Relaxed structures: In0.25Al0.75N/In0.0625Al0.4375Ga0.5N on GaN(0001)

Each layer is strained to the substrate's lattice, and an alloy is one quasirandom cell.

A superlattice of the two layers (Al30Ga10In8N48), relaxed in r2SCAN:
96
Lattice="6.364 0 0 -3.182 5.5114 0 0 0 30.9669" pbc="T T T"
N 1.747 0.855 0.645
N 4.625 0.851 0.605
N 3.186 3.676 0.642
N 0.007 3.849 0.689
In 0.002 1.831 1.241
Al 3.188 1.836 1.299
Al -1.597 4.62 1.264
Al 1.608 4.621 1.272
N -1.699 4.683 3.144
N 1.717 4.675 3.174
N 3.186 1.84 3.256
N 0.02 1.716 3.35
Al 3.208 3.706 3.801
Al 1.582 0.898 3.891
Al 4.799 0.922 3.859
In -0.009 3.71 3.934
N 4.91 0.985 5.735
N 3.34 3.759 5.681
N 1.483 0.835 5.832
N -0.111 3.602 6.072
Al 0.002 1.802 6.539
In 3.193 1.851 6.513
Al -1.61 4.594 6.543
In 1.652 4.6 6.58
N -0.013 1.808 8.515
N -1.628 4.585 8.485
N 3.178 1.842 8.654
N 1.599 4.582 8.708
Al 1.587 0.894 9.128
Al -0.031 3.672 9.119
Al 4.758 0.913 9.182
Al 3.19 3.667 9.205
N 1.704 0.839 11.009
N 4.645 0.858 11.046
N -0.025 3.801 11.03
N 3.185 3.658 11.097
Al 1.589 4.597 11.639
In 0.001 1.818 11.739
Al 3.171 1.819 11.684
Al -1.61 4.599 11.67
N 1.713 4.657 13.538
N 3.17 1.834 13.628
N -1.729 4.662 13.558
N -0.006 1.689 13.86
Al 3.171 3.68 14.236
Al 1.617 0.883 14.288
Al 4.732 0.878 14.273
In -0.004 3.733 14.31
N 1.734 0.809 16.172
N 4.619 0.805 16.159
N 3.174 3.662 16.208
N -0.002 3.8 16.416
Al 3.181 1.811 16.832
In -0.008 1.766 16.859
Al -1.607 4.586 16.883
Al 1.597 4.59 16.895
N 3.215 1.854 18.77
N -1.646 4.584 18.78
N 1.635 4.624 18.809
N -0.038 1.811 18.978
Ga -0.01 3.696 19.434
Al 3.179 3.672 19.406
Ga 1.604 0.911 19.464
Al 4.754 0.914 19.456
N 4.789 0.937 21.346
N 3.216 3.694 21.304
N 1.563 0.898 21.418
N -0.04 3.667 21.402
Al -0.01 1.839 21.962
Ga 3.182 1.852 21.976
Al -1.602 4.589 21.969
Ga 1.597 4.592 21.963
N -0.003 1.843 23.884
N 3.182 1.857 23.917
N -1.605 4.591 23.86
N 1.602 4.593 23.907
Ga 1.599 0.912 24.52
Ga 4.763 0.918 24.531
Ga -0.006 3.697 24.519
Ga 3.186 3.686 24.566
N 1.718 0.856 26.476
N 4.655 0.857 26.475
N 3.185 3.686 26.543
N 0.004 3.829 26.474
Al 3.19 1.842 27.102
Al -1.583 4.605 27.104
Al 1.59 4.609 27.109
In 0.003 1.85 27.157
N 3.227 1.876 29.015
N -1.625 4.58 29.011
N 1.636 4.625 29.029
N -0.031 1.832 29.291
Ga 1.647 0.91 29.687
Al 4.732 0.909 29.697
Ga 0.007 3.74 29.711
Al 3.185 3.681 29.665

A superlattice of the two layers (Al28Ga12In8N48), relaxed in r2SCAN:
96
Lattice="6.364 0 0 -3.182 5.5114 0 0 0 30.9669" pbc="T T T"
N 0.015 1.703 0.547
N -1.701 4.671 0.565
N 3.181 1.839 0.731
N 1.714 4.661 0.658
Al 4.819 0.932 1.23
Al 3.214 3.705 1.236
Al 1.555 0.901 1.254
In -0.019 3.659 1.304
N 4.941 1.02 3.098
N 3.349 3.771 3.094
N 1.471 0.856 3.196
N -0.104 3.616 3.442
Al 0.012 1.825 3.933
In 3.2 1.853 3.873
Al -1.601 4.614 3.918
In 1.654 4.628 3.938
N -0.001 1.828 5.891
N -1.614 4.606 5.85
N 3.191 1.859 6.012
N 1.612 4.603 6.064
Al 1.605 0.912 6.489
Al 4.764 0.929 6.549
Al -0.017 3.698 6.478
Al 3.2 3.685 6.568
N 1.722 0.854 8.357
N 4.65 0.873 8.41
N -0.013 3.83 8.375
N 3.192 3.674 8.468
Al -1.592 4.622 9.022
Al 1.59 4.616 9.01
In 0.019 1.845 9.051
Al 3.176 1.827 9.057
N -1.701 4.685 10.901
N 1.698 4.668 10.916
N 3.167 1.83 11.008
N 0.012 1.713 11.139
Al 3.194 3.701 11.543
Al 4.777 0.913 11.608
Al 1.58 0.894 11.66
In -0.016 3.716 11.703
N 3.321 3.748 13.429
N 4.884 0.972 13.479
N 1.479 0.828 13.587
N -0.122 3.597 13.826
Al -0.015 1.789 14.259
In 3.184 1.844 14.289
Al -1.625 4.586 14.284
In 1.638 4.595 14.345
N -0.063 1.771 16.199
N -1.675 4.556 16.209
N 3.197 1.84 16.438
N 1.607 4.594 16.475
Ga 1.543 0.886 16.917
Ga -0.055 3.63 16.885
Al 4.771 0.911 16.96
Al 3.179 3.664 16.963
N 4.814 0.939 18.841
N 3.224 3.688 18.833
N 1.536 0.883 18.881
N -0.058 3.631 18.864
Ga 3.177 1.833 19.438
Ga 1.587 4.579 19.423
Al -0.009 1.828 19.481
Al -1.602 4.578 19.461
N -1.601 4.581 21.344
N -0.001 1.832 21.385
N 3.179 1.841 21.383
N 1.597 4.58 21.372
Ga 1.606 0.898 22.003
Ga 4.755 0.901 22.002
Ga -0.004 3.691 22.002
Ga 3.182 3.671 22.035
N 1.723 0.843 23.948
N 4.65 0.842 23.943
N 0.005 3.824 23.946
N 3.184 3.675 24.018
In 0.003 1.839 24.597
Al 3.19 1.827 24.579
Al -1.579 4.596 24.578
Al 1.587 4.6 24.587
N 3.226 1.856 26.493
N -1.614 4.574 26.481
N 1.627 4.618 26.508
N -0.028 1.822 26.709
Al 3.189 3.672 27.104
Ga 1.624 0.91 27.157
Al 4.755 0.913 27.16
Ga 0.005 3.702 27.184
N 4.785 0.936 29.045
N 3.223 3.687 29.007
N 1.585 0.9 29.097
N -0.028 3.67 29.144
Al 0.005 1.817 29.637
Ga 3.185 1.844 29.712
Al -1.604 4.606 29.666
Ga 1.619 4.603 29.681
